Relaxed point defects in BiIn2Te3 (Immm)

Each is one defect in a periodic cell, named by the atoms that it adds and removes. Nearby atoms may have rearranged, and its site needn't be the most stable one. Unless it was free, the lattice is the bulk crystal's, which may come from another functional.

One interstitial H atom (Bi6HIn12Te18), relaxed in r2SCAN+rVV10 with the lattice free:
37
Lattice="-6.6394 -3.152 6.7863 -6.6733 3.1601 -6.816 -0.0266 -6.3253 -13.6087" pbc="T T T"
H -7.67 -3.161 -16.95
In -6.546 -3.152 -15.516
Te -8.924 -3.158 -13.623
Te -4.431 -3.173 -13.576
Te -2.415 -6.341 -11.522
Te -11.162 -6.335 -11.368
Te -6.712 -6.331 -11.399
Te -6.721 -0.009 -11.369
In -6.718 -3.171 -11.332
In -8.878 -6.323 -9.097
In -4.468 -6.317 -9.058
Te -8.918 -3.151 -9.077
Te -4.486 -3.155 -9.071
In -4.492 0.008 -9.055
Te -6.683 -6.326 -6.84
Bi -6.683 -3.16 -6.817
Bi -2.272 -3.158 -6.781
Bi -11.096 -3.143 -6.787
Te -6.721 0 -6.826
Te -8.915 -3.156 -4.56
Te -4.488 -3.171 -4.559
In -8.916 0 -4.594
In -4.488 -0.005 -4.566
In -8.802 -6.327 -4.481
In -4.496 -6.336 -4.524
Te -11.138 0.015 -2.305
Te -6.775 0.047 -2.33
Te -2.264 -0.005 -2.289
Te -6.659 -6.343 -2.232
In -2.249 -3.155 -2.248
In -6.694 -3.141 -2.25
Bi -4.529 -0.025 -0.093
Te -8.92 -3.156 -0.027
Te -4.477 -3.164 -0.027
Bi -8.933 -0.001 -0.013
Bi -0.014 0.003 -0.007
In -6.692 -3.163 2.219

One interstitial Al atom (AlBi12In24Te36), relaxed in r2SCAN+rVV10 with the lattice free:
73
Lattice="0 -12.7277 -0.0136 -13.4307 19.0916 0.0204 26.8613 -57.2879 -13.5409" pbc="T T T"
Te 17.906 -54.088 -13.506
Te 13.41 -41.36 -13.492
In 15.658 -47.525 -11.578
In 20.17 -54.144 -11.297
Te 20.194 -50.941 -11.333
In 20.118 -47.77 -11.305
Te 11.205 -44.584 -11.294
Te 20.111 -44.584 -11.294
Te 15.658 -44.509 -11.308
In 11.145 -41.416 -11.284
In 15.658 -41.39 -11.256
Te 15.658 -38.251 -11.298
Te 11.122 -38.214 -11.319
In 11.197 -35.042 -11.291
Al 15.658 -36.647 -9.174
Te 17.846 -47.755 -9.017
In 17.866 -44.573 -9.019
Te 13.407 -41.438 -9.025
In 13.119 -38.403 -9.026
Te 8.971 -35.037 -9.005
Te 13.47 -35.027 -9.003
In 4.766 -32.04 -9.019
In 8.993 -31.852 -9.013
In 13.449 -31.845 -9.006
Te 8.914 -28.673 -8.998
In 8.892 -25.488 -9.006
Te 4.478 -22.346 -9.005
Te 11.205 -31.859 -6.77
Bi 11.148 -28.69 -6.761
Te 6.68 -25.495 -6.764
Bi 6.736 -22.326 -6.754
Bi 2.227 -22.225 -6.763
Te 2.227 -18.988 -6.814
Bi 11.171 -35.048 -6.732
Te 6.774 -31.853 -6.74
Bi 6.714 -28.684 -6.725
Te 11.111 -25.489 -6.733
Te 2.227 -25.382 -6.746
Bi 2.227 -15.73 -6.443
Te 8.919 -28.659 -4.531
In 8.888 -25.481 -4.53
In 4.477 -25.403 -4.498
Te 4.47 -22.26 -4.546
Te 8.966 -22.295 -4.525
In 4.492 -19.069 -4.528
In -4.433 -12.753 -4.517
In -0.023 -12.676 -4.484
Te -0.016 -9.532 -4.532
In -0.038 -6.342 -4.514
Te -0.038 -15.876 -4.432
Te 4.492 -15.876 -4.432
Te 2.227 -19.066 -2.272
In -2.273 -9.532 -2.285
In 2.227 -9.533 -2.296
Te -2.26 -6.353 -2.273
In -6.703 -3.168 -2.278
Te -6.717 0.011 -2.266
In 2.227 -15.888 -2.172
Te 2.227 -12.712 -2.236
In -2.276 -3.172 -2.166
Te -2.266 0.005 -2.227
In -6.701 3.192 -2.159
Te -6.71 6.369 -2.221
Te -0.039 -9.53 -0.063
Bi -0.018 -6.326 -0.05
Bi -4.419 -6.373 -0.013
Te -4.504 -3.191 -0.005
Bi -8.958 0.037 -0.043
Bi -4.557 -0.009 -0.006
Bi -0.076 0.028 -0.039
Te -4.472 3.173 0.001
Bi -8.9 6.392 -0.032
Te -8.937 9.562 -0.043

One interstitial F atom (Bi12FIn24Te36), relaxed in r2SCAN+rVV10 with the lattice free:
73
Lattice="0 -12.6341 0.0002 -13.3105 18.9512 -0.0003 26.6209 -56.8537 -13.4451" pbc="T T T"
Bi 22.189 -56.869 -13.403
Te 22.151 -53.704 -13.437
Bi 17.713 -50.552 -13.403
Te 13.296 -47.398 -13.424
Te 17.751 -47.387 -13.437
Bi 13.296 -37.914 -13.43
In 11.062 -41.095 -11.264
In 15.529 -41.095 -11.264
In 19.921 -53.666 -11.203
Te 19.976 -50.508 -11.202
In 15.512 -47.414 -11.196
In 19.981 -47.349 -11.203
Te 15.514 -44.253 -11.228
Te 19.926 -44.191 -11.203
Te 11.06 -37.939 -11.178
Te 15.532 -37.939 -11.178
In 11.079 -34.78 -11.197
Te 11.077 -31.619 -11.228
Te 13.296 -41.235 -9.163
Te 17.759 -47.33 -8.984
In 17.702 -44.167 -8.962
Te 17.692 -41.004 -8.962
Te 13.296 -34.764 -8.956
Te 8.832 -34.696 -8.985
In 13.296 -31.666 -8.981
In 4.483 -31.536 -8.981
In 8.889 -31.533 -8.962
Te 8.899 -28.37 -8.962
In 8.797 -25.219 -8.981
In 13.296 -38.067 -8.765
F 13.296 -39.461 -6.729
Bi 11.048 -34.669 -6.729
Te 6.69 -31.549 -6.729
Te 11.117 -31.505 -6.729
Bi 6.669 -28.4 -6.729
Bi 11.202 -28.315 -6.729
Te 2.164 -25.188 -6.729
Te 6.59 -25.232 -6.729
Te 10.836 -25.132 -6.729
Bi 6.612 -22.083 -6.729
Bi 2.079 -21.998 -6.729
Te 2.444 -18.815 -6.73
Bi 2.233 -15.718 -6.73
In -0.015 -19.116 -4.694
In 8.889 -31.533 -4.496
Te 8.899 -28.37 -4.497
In 4.392 -25.216 -4.496
In 8.797 -25.219 -4.478
Te 4.382 -22.053 -4.497
Te 8.833 -22.061 -4.474
In 4.483 -18.902 -4.478
Te -0.015 -15.812 -4.503
Te 4.448 -15.744 -4.474
In -0.015 -12.715 -4.478
Te -0.015 -9.65 -4.296
Te 2.221 -18.987 -2.281
In 2.201 -15.828 -2.262
Te -2.251 -6.353 -2.281
In -2.231 -3.194 -2.262
In -6.7 -3.13 -2.255
Te -6.645 0.028 -2.256
In -6.64 3.187 -2.256
Te -6.695 6.345 -2.257
Te 2.204 -12.667 -2.231
In -2.249 -9.51 -2.195
In 2.219 -9.51 -2.195
Te -2.233 -0.033 -2.231
Bi -4.432 -6.332 -0.055
Bi -8.908 -0.015 -0.056
Bi -0.015 -6.329 -0.029
Te -4.47 -3.168 -0.022
Te -0.015 -3.179 -0.035
Te -8.87 3.149 -0.022

One interstitial B atom (BBi12In24Te36), relaxed in r2SCAN+rVV10 with the lattice free:
73
Lattice="0 -12.621 -0.101 -13.2927 18.9314 0.1516 -26.5855 56.6833 -13.0912" pbc="T T T"
Te -26.645 47.107 -13.136
Bi -30.744 56.486 -13.008
Bi -26.855 56.486 -13.008
Te -30.954 59.728 -13.035
B -28.8 55.992 -11.692
In -24.375 40.887 -11.004
In -28.8 53.752 -11.017
Te -24.48 44.035 -10.94
In -24.391 47.182 -10.934
In -28.8 47.575 -10.929
Te -24.356 50.357 -10.922
Te -28.8 50.713 -10.916
In -33.225 53.508 -10.903
Te -33.119 56.656 -10.839
In -33.208 59.803 -10.833
Te -33.243 62.978 -10.821
Te -28.8 44.656 -10.068
Te -22.141 34.622 -8.784
In -22.124 37.775 -8.776
Te -26.627 41.048 -8.778
Te -17.789 28.4 -8.746
In -26.573 37.842 -8.733
Te -22.166 40.932 -8.734
In -22.183 44.086 -8.726
Te -30.972 53.669 -8.677
Te -26.518 47.331 -8.595
In -31.026 50.463 -8.632
In -17.925 37.768 -8.549
In -26.382 44.079 -8.498
Te -15.507 18.904 -6.615
Bi -15.507 22.053 -6.589
Bi -19.968 28.385 -6.554
Te -19.994 25.205 -6.487
Bi -15.507 28.355 -6.531
Te -19.981 31.519 -6.528
Bi -24.339 34.695 -6.503
Bi -19.961 34.662 -6.505
Te -24.325 37.83 -6.478
Bi -24.345 40.973 -6.455
Te -15.507 25.207 -6.448
Te -24.313 31.516 -6.436
Te -8.911 9.398 -4.463
In -8.814 12.55 -4.379
In -13.286 12.575 -4.378
Te -13.265 15.737 -4.412
In -13.274 18.884 -4.419
Te -17.712 22.033 -4.359
Te -13.302 22.033 -4.359
In -8.907 18.86 -4.328
In -17.728 25.196 -4.277
Te -17.749 28.358 -4.311
In -17.74 31.505 -4.318
Te -22.103 34.64 -4.261
Te -6.693 12.523 -2.269
In -6.588 3.036 -2.188
Te -6.664 6.235 -2.209
In -6.699 9.411 -2.201
Te -11.057 12.545 -2.158
In -15.507 15.704 -2.168
In -11.023 15.722 -2.15
Te -11.028 18.834 -2.219
Te -15.507 18.862 -2.242
In -11.133 9.347 -2.137
In -15.507 22.013 -2.069
Te -15.507 25.173 -2.051
Te -4.515 -3.273 -0.171
Te -8.839 3.109 0.003
Bi -4.449 6.224 0.038
Bi -8.901 6.27 0
Te -13.206 15.659 -0.019
Te -8.883 9.42 0.053
Bi -13.272 12.534 0.089
Bi -8.82 12.58 0.051

One interstitial O atom (Bi12In24OTe36), relaxed in r2SCAN+rVV10 with the lattice free:
73
Lattice="0 -12.595 0 -13.3205 18.8925 -0.0004 26.6406 -56.6775 -13.5529" pbc="T T T"
Te 22.174 -53.52 -13.551
Te 17.769 -47.223 -13.551
Te 22.292 -59.818 -13.516
Bi 22.201 -56.666 -13.534
Te 17.649 -53.52 -13.511
Bi 17.741 -50.369 -13.533
Bi 22.201 -50.374 -13.534
Bi 17.741 -44.077 -13.533
O 13.318 -40.925 -12.068
In 19.951 -53.52 -11.288
Te 19.971 -50.371 -11.285
In 15.503 -47.223 -11.322
In 19.99 -47.223 -11.289
Te 19.971 -44.075 -11.285
Te 11.116 -44.041 -11.307
Te 15.505 -44.041 -11.306
Te 11.116 -37.81 -11.307
Te 15.505 -37.809 -11.306
In 11.118 -34.628 -11.323
In 11.271 -40.925 -11.19
In 15.358 -40.925 -11.189
Te 17.743 -47.223 -9.035
In 17.718 -44.073 -9.028
Te 17.708 -40.925 -9.011
In 8.902 -37.778 -9.029
In 13.311 -37.774 -9
In 17.718 -37.777 -9.028
Te 8.876 -34.628 -9.036
Te 13.31 -34.628 -9.015
In 8.902 -31.478 -9.029
In 13.311 -31.481 -9
Te 8.912 -28.33 -9.013
Te 13.311 -40.925 -8.832
Bi 11.094 -34.628 -6.771
Te 6.649 -31.479 -6.797
Te 11.085 -31.483 -6.751
Bi 6.692 -28.33 -6.848
Te 6.649 -25.181 -6.797
Te 11.085 -25.178 -6.751
Bi 6.609 -22.033 -6.847
Bi 2.207 -15.735 -6.77
Bi 11.052 -28.33 -6.673
Bi 2.248 -22.033 -6.673
Te 2.213 -18.88 -6.75
Te 2.213 -12.59 -6.75
In 4.466 -25.177 -4.55
In 8.833 -25.186 -4.551
Te 8.825 -22.033 -4.566
In 4.466 -18.888 -4.55
In 8.833 -18.879 -4.551
Te 4.475 -15.735 -4.567
Te 4.473 -22.033 -4.481
Te -0.011 -15.735 -4.49
In -0.011 -12.587 -4.522
Te -4.495 -9.438 -4.481
Te -0.011 -9.438 -4.468
In -0.011 -6.289 -4.522
In 2.434 -15.735 -2.36
In -2.45 -3.14 -2.359
Te 2.246 -18.874 -2.28
Te 2.246 -12.596 -2.28
Te -2.265 -6.278 -2.28
Te -2.265 -0.002 -2.28
In -2.254 -9.438 -2.224
In 2.235 -9.438 -2.224
In -6.614 -3.14 -2.165
Te -6.67 0.008 -2.244
In -6.725 3.157 -2.167
Te -6.67 6.307 -2.244
Te -0.006 -3.14 -0.522
Bi -0.009 -12.61 -0.077
Bi -0.009 -6.265 -0.077
Te -0.009 -9.438 -0.021

One interstitial Cl atom (Bi12ClIn24Te36), relaxed in r2SCAN+rVV10 with the lattice free:
73
Lattice="-0.0574 12.6963 0.0207 13.29 18.9828 0.0127 26.5125 56.9867 -13.5304" pbc="T T T"
Bi 26.462 63.303 -13.469
Te 24.479 56.897 -11.571
In 33.125 72.79 -11.356
In 24.355 53.788 -11.333
In 28.745 60.137 -11.263
Te 24.274 63.338 -11.25
Te 28.734 63.317 -11.274
In 28.717 66.502 -11.26
In 33.189 66.532 -11.269
Te 28.718 69.668 -11.278
Te 33.174 69.701 -11.28
Te 33.14 76.055 -11.35
In 24.253 60.101 -11.248
Te 17.708 41.206 -9.017
In 21.188 43.702 -9.003
Te 17.655 47.554 -9.003
Te 22.008 47.882 -9.014
Te 22.097 53.768 -9.012
Te 26.535 53.809 -8.988
Te 26.509 60.164 -8.976
In 26.499 63.338 -8.974
In 30.853 63.37 -9
In 30.92 69.708 -9.005
In 22.096 50.718 -8.94
In 26.469 56.984 -8.94
Cl 23.163 57.687 -8.856
Bi 15.504 34.832 -6.776
Bi 15.459 41.179 -6.796
Bi 19.894 47.565 -6.761
Te 15.482 31.66 -6.746
Te 15.511 38.008 -6.72
Te 19.913 38.034 -6.745
Bi 24.358 47.495 -6.699
Te 24.324 50.678 -6.733
Bi 19.854 41.123 -6.634
Te 19.875 44.371 -6.623
Bi 24.376 53.885 -6.646
Te 24.71 44.276 -6.29
Te 8.87 22.173 -4.486
In 8.9 25.345 -4.455
Te 8.848 28.522 -4.513
Te 13.319 28.459 -4.509
In 13.27 31.628 -4.538
In 17.652 31.669 -4.464
Te 13.317 34.803 -4.45
Te 17.73 34.856 -4.506
In 17.691 37.984 -4.503
Te 17.68 41.169 -4.483
In 22.092 50.677 -4.493
In 13.441 37.981 -4.38
In 6.654 15.841 -2.252
Te 6.609 19.017 -2.273
Te 11.04 31.663 -2.284
Te 15.549 31.662 -2.317
In 6.626 22.184 -2.204
In 11.099 22.151 -2.198
Te 11.109 25.319 -2.187
Te 6.622 25.362 -2.225
In 11.07 28.49 -2.238
In 15.511 28.506 -2.203
In 15.479 34.807 -2.2
Te 15.464 38.002 -2.209
Bi 4.321 19.007 -0.052
Bi 8.938 18.984 -0.074
Te 0.039 3.147 -0.003
Te 4.429 9.503 -0.025
Bi 4.415 12.665 -0.008
Te 8.889 15.817 -0.039
Te 4.407 15.85 -0.025
Te 8.832 22.169 0.001
Bi 8.814 25.341 0.025
Te 13.315 28.463 -0.02
Bi 13.297 31.64 -0.02
